Relaxed structures: amorphous Ni49Fe40Hf11

A learned potential made each cell by melting and quenching, and DFT then relaxed it at 0 K.

A cell of the glass, with its volume free (40 Fe, 11 Hf and 49 Ni atoms), relaxed in r2SCAN:
100
Lattice="10.7347 0 0 0 10.7347 0 0 0 10.7347" pbc="T T T"
Fe 0.352 0.86 0.117
Ni 9.372 3.454 0.152
Ni 2.841 6.273 0.201
Hf 6.736 7.696 0.27
Fe 0.95 4.603 0.425
Fe 3.98 8.545 0.403
Ni 5.284 10.69 0.436
Fe 2.009 2.54 0.51
Ni 0.5 7.114 0.456
Ni 7.501 5.151 0.775
Ni 8.753 1.139 0.87
Fe 1.422 9.24 1.125
Ni 3.442 4.149 1.462
Fe 9.001 7.567 1.548
Ni 7.624 9.935 1.482
Fe 4.93 6.319 1.602
Ni 6.442 1.367 1.941
Fe 3.993 1.671 1.923
Ni 10.563 2.457 1.916
Ni 1.662 0.842 2.091
Ni 8.147 3.104 2.237
Fe 5.846 3.939 2.19
Ni 3.507 10.17 2.215
Ni 1.585 5.768 2.317
Ni 10.045 10.043 2.326
Hf 9.782 5.121 2.351
Fe 2.997 7.751 2.402
Fe 5.552 9.178 2.376
Ni 7.262 6.304 2.82
Fe 0.209 7.667 2.869
Fe 1.766 3.282 3.058
Fe 8.384 0.921 3.374
Fe 3.595 5.468 3.426
Fe 1.607 9.596 3.648
Ni 5.347 7.332 3.676
Hf 8.034 8.746 3.712
Ni 4.282 3.032 3.787
Fe 5.372 0.461 3.878
Fe 0.2 0.882 3.87
Ni 6.713 2.538 4.134
Fe 9.756 2.963 4.144
Fe 2.888 1.147 4.271
Ni 8.022 4.592 4.314
Fe 5.63 4.903 4.513
Ni 0.695 4.979 4.499
Ni 2.014 7.061 4.466
Fe 3.769 9.192 4.455
Ni 9.338 6.597 4.59
Ni 10.488 8.874 4.871
Ni 1.066 2.641 5.318
Ni 7.031 6.71 5.285
Fe 5.927 8.948 5.38
Ni 7.092 0.344 5.529
Fe 4.201 6.906 5.602
Fe 9.515 0.187 5.722
Hf 3.046 4.291 5.701
Fe 1.398 0.256 5.925
Fe 5.314 2.363 6.037
Fe 8.309 2.35 5.958
Ni 4.295 0.142 6.079
Ni 9.646 4.441 6.123
Ni 2.161 8.647 6.2
Fe 6.939 4.252 6.515
Hf 0.388 6.717 6.527
Fe 8.571 8.485 6.452
Ni 2.954 2.047 6.889
Ni 10.383 2.191 7.124
Ni 1.056 4.234 7.203
Ni 4.945 5.277 7.168
Fe 8.414 6.178 7.215
Ni 0.145 9.359 7.155
Fe 4.203 8.737 7.266
Ni 2.791 6.42 7.444
Fe 6.164 7.31 7.403
Ni 6.477 9.9 7.447
Ni 7.157 1.505 7.843
Ni 2.556 10.417 7.893
Ni 8.801 10.355 7.96
Fe 8.596 3.734 8.213
Ni 5.456 3.283 8.369
Fe 0.369 0.417 8.518
Hf 4.733 0.794 8.644
Ni 10.044 7.759 8.58
Ni 7.75 8.274 8.808
Fe 6.783 5.382 8.93
Hf 3.066 4.214 9.037
Ni 2.185 1.752 9.08
Ni 1.023 5.851 9.083
Fe 0.306 3.208 9.218
Fe 4.458 6.763 9.217
Hf 1.929 8.321 9.173
Fe 9.129 1.538 9.316
Ni 5.342 9.006 9.306
Fe 7.213 10.596 9.789
Hf 9.325 5.855 9.944
Hf 9.629 9.452 10.443
Ni 4.332 2.424 10.516
Hf 6.902 2.779 10.451
Ni 5.155 4.813 10.524
Ni 2.863 0.077 10.633

A cell of the glass, with its volume free (40 Fe, 11 Hf and 49 Ni atoms), relaxed in r2SCAN:
100
Lattice="10.7334 0 0 0 10.7334 0 0 0 10.7334" pbc="T T T"
Ni 1.482 1.455 0.147
Fe 3.98 1.752 0.1
Ni 8.798 9.216 0.127
Fe 2.149 5.751 0.201
Fe 2.993 8.064 0.157
Hf 5.565 9.851 0.348
Ni 0.476 3.809 0.424
Ni 8.459 4.477 0.709
Ni 5.672 7.349 0.784
Fe 9.562 2.303 0.943
Fe 10.536 5.958 0.955
Ni 2.692 3.509 1.241
Ni 7.974 0.442 1.269
Fe 6.317 5.029 1.36
Hf 8.117 7.153 1.483
Ni 10.566 8.371 1.502
Fe 10.537 0.173 1.735
Ni 5.622 1.182 1.782
Fe 3.915 5.703 1.835
Hf 2.499 10.192 1.84
Ni 4.862 3.338 2.079
Fe 1.831 7.439 2.263
Ni 4.168 8.192 2.44
Fe 0.959 2.458 2.522
Ni 9.946 4.144 2.624
Fe 1.491 5.124 2.569
Ni 6.629 8.961 2.614
Ni 3.3 1.628 2.7
Hf 7.458 2.863 2.819
Fe 8.977 9.504 3.049
Fe 5.906 6.701 3.179
Fe 10.154 6.726 3.293
Ni 4.805 10.337 3.295
Ni 9.54 1.538 3.447
Ni 7.917 5.287 3.405
Ni 7.074 0.43 3.467
Ni 0.491 9.079 3.69
Fe 5.47 4.626 3.867
Fe 1.187 0.55 4.016
Ni 3.313 6.453 4.006
Ni 5.272 2.057 4.182
Ni 7.929 7.518 4.19
Fe 2.821 8.891 4.354
Hf 2.954 3.469 4.48
Ni 0.54 4.648 4.625
Fe 3.446 0.439 4.859
Ni 9.036 3.593 4.899
Fe 1.159 7.013 4.889
Ni 7.609 9.648 5.04
Hf 5.411 8.41 5.129
Ni 0.343 2.401 5.191
Ni 9.939 0.012 5.267
Fe 7.781 1.57 5.4
Fe 9.365 5.956 5.462
Fe 9.725 8.389 5.493
Ni 6.985 5.744 5.738
Ni 4.521 5.773 5.773
Ni 5.747 0.316 5.887
Fe 1.154 9.374 6.189
Hf 5.733 3.548 6.286
Fe 1.71 0.968 6.466
Fe 2.221 5.461 6.54
Fe 3.107 7.708 6.582
Ni 4.014 1.814 6.663
Ni 7.768 7.858 6.784
Ni 2.04 3.236 7.024
Fe 8.228 3.777 7.047
Fe 10.612 4.3 6.991
Ni 3.567 10.032 6.955
Ni 8.166 10.434 7.033
Fe 0.44 7.028 7.309
Hf 9.776 1.561 7.359
Fe 5.654 6.854 7.527
Fe 6.155 9.437 7.664
Fe 6.991 1.693 7.816
Ni 8.878 5.967 7.763
Ni 4.162 4.909 8.003
Hf 9.663 9.037 8.439
Fe 1.89 8.866 8.492
Ni 0.919 0.29 8.615
Fe 4.967 0.464 8.672
Ni 2.816 1.634 8.654
Ni 4.987 2.833 8.714
Ni 2.471 6.586 8.691
Ni 4.316 8.529 8.853
Fe 0.602 2.716 9.025
Ni 0.365 5.276 9.144
Hf 6.836 5.091 9.205
Fe 9.215 3.761 9.303
Ni 7.459 10.568 9.403
Fe 2.576 3.838 9.494
Fe 7.048 7.907 9.451
Fe 4.507 6.368 9.873
Ni 9.095 6.722 9.926
Ni 9.623 0.756 9.974
Ni 0.636 7.506 10.001
Ni 3.062 10.371 9.996
Hf 6.874 2.208 10.445
Ni 4.664 4.176 10.603
Fe 0.662 9.789 10.55

A cell of the glass, with its volume free (40 Fe, 11 Hf and 49 Ni atoms), relaxed in r2SCAN:
100
Lattice="10.7281 0 0 0 10.7281 0 0 0 10.7281" pbc="T T T"
Ni 8.055 0.554 0.05
Fe 3.711 1.371 0.207
Fe 8.826 9.043 0.34
Fe 9.25 6.65 0.519
Hf 5.669 10.241 0.641
Ni 9.836 4.328 0.726
Ni 1.321 0.73 1.029
Fe 1.245 3.389 1.148
Ni 3.684 3.965 1.141
Hf 6.697 7.283 1.141
Ni 3.936 8.03 1.098
Hf 1.017 8.402 1.192
Ni 5.706 2.312 1.306
Fe 2.477 5.981 1.254
Ni 6.103 4.744 1.424
Ni 9.734 2.023 1.501
Ni 3.33 10.301 1.98
Fe 9.765 10.504 1.978
Fe 0.301 5.87 2.244
Ni 7.575 1.047 2.313
Fe 3.072 2.017 2.475
Fe 7.897 3.401 2.478
Fe 9.261 8.013 2.594
Fe 8.654 5.622 2.764
Fe 7.418 9.51 2.762
Ni 5.14 8.936 2.953
Fe 5.249 0.782 3.099
Fe 10.353 3.654 3.126
Hf 4.411 6.238 3.071
Ni 0.804 1.605 3.229
Ni 2.249 4.4 3.202
Fe 4.812 3.471 3.267
Ni 2.726 8.339 3.282
Ni 0.822 9.891 3.341
Ni 6.883 7.359 3.779
Fe 0.525 7.577 3.901
Fe 6.613 4.986 3.983
Fe 9.215 1.575 4.071
Fe 2.827 0.138 4.168
Ni 6.72 2.386 4.214
Ni 7.279 0.142 4.66
Fe 0.298 5.31 4.686
Ni 2.408 6.441 4.818
Fe 8.585 4.129 4.918
Fe 2.153 2.681 5.022
Fe 8.88 6.756 5.003
Hf 9.554 9.508 4.961
Ni 4.89 10.228 5.022
Ni 4.346 1.93 5.09
Ni 4.325 7.998 5.051
Fe 3.84 4.555 5.278
Ni 0.792 0.593 5.442
Fe 10.582 3.032 5.635
Ni 2.098 8.958 5.611
Ni 5.595 6.201 5.73
Fe 6.776 8.573 5.79
Ni 5.915 3.692 5.965
Ni 8.053 2.128 6.177
Fe 0.43 7.389 6.337
Ni 1.733 4.563 6.616
Fe 2.895 0.404 6.664
Hf 5.941 0.907 6.897
Ni 10.056 5.294 6.869
Ni 8.048 10.274 6.874
Fe 9.939 0.961 7.061
Fe 4.505 9.208 7.108
Hf 7.52 5.491 7.212
Hf 3.364 6.703 7.21
Fe 8.807 7.962 7.235
Ni 0.226 9.594 7.343
Ni 1.162 2.262 7.483
Hf 3.713 2.915 7.649
Ni 6.1 7.534 7.821
Fe 9.229 3.291 7.865
Ni 5.047 5.103 8.039
Ni 6.629 3.217 8.151
Fe 2.296 9.009 8.212
Ni 1.062 6.272 8.251
Ni 8.065 1.332 8.563
Fe 4.252 0.024 8.844
Ni 1.975 0.568 8.874
Fe 0.473 4.093 8.918
Ni 6.628 9.786 8.93
Ni 9.104 9.931 8.898
Ni 9.234 5.464 9.214
Fe 10.373 7.804 9.239
Ni 7.863 7.634 9.413
Fe 2.752 4.959 9.522
Fe 4.65 8.329 9.488
Ni 5.91 1.459 9.647
Hf 10.421 1.537 9.829
Ni 2.218 2.709 9.844
Ni 6.726 5.564 9.76
Ni 2.455 7.377 9.901
Fe 5.044 3.653 10.018
Ni 0.518 9.831 9.955
Hf 7.789 3.306 10.486
Ni 2.896 9.781 10.481
Ni 0.652 5.893 10.56
Fe 4.565 6.044 10.578
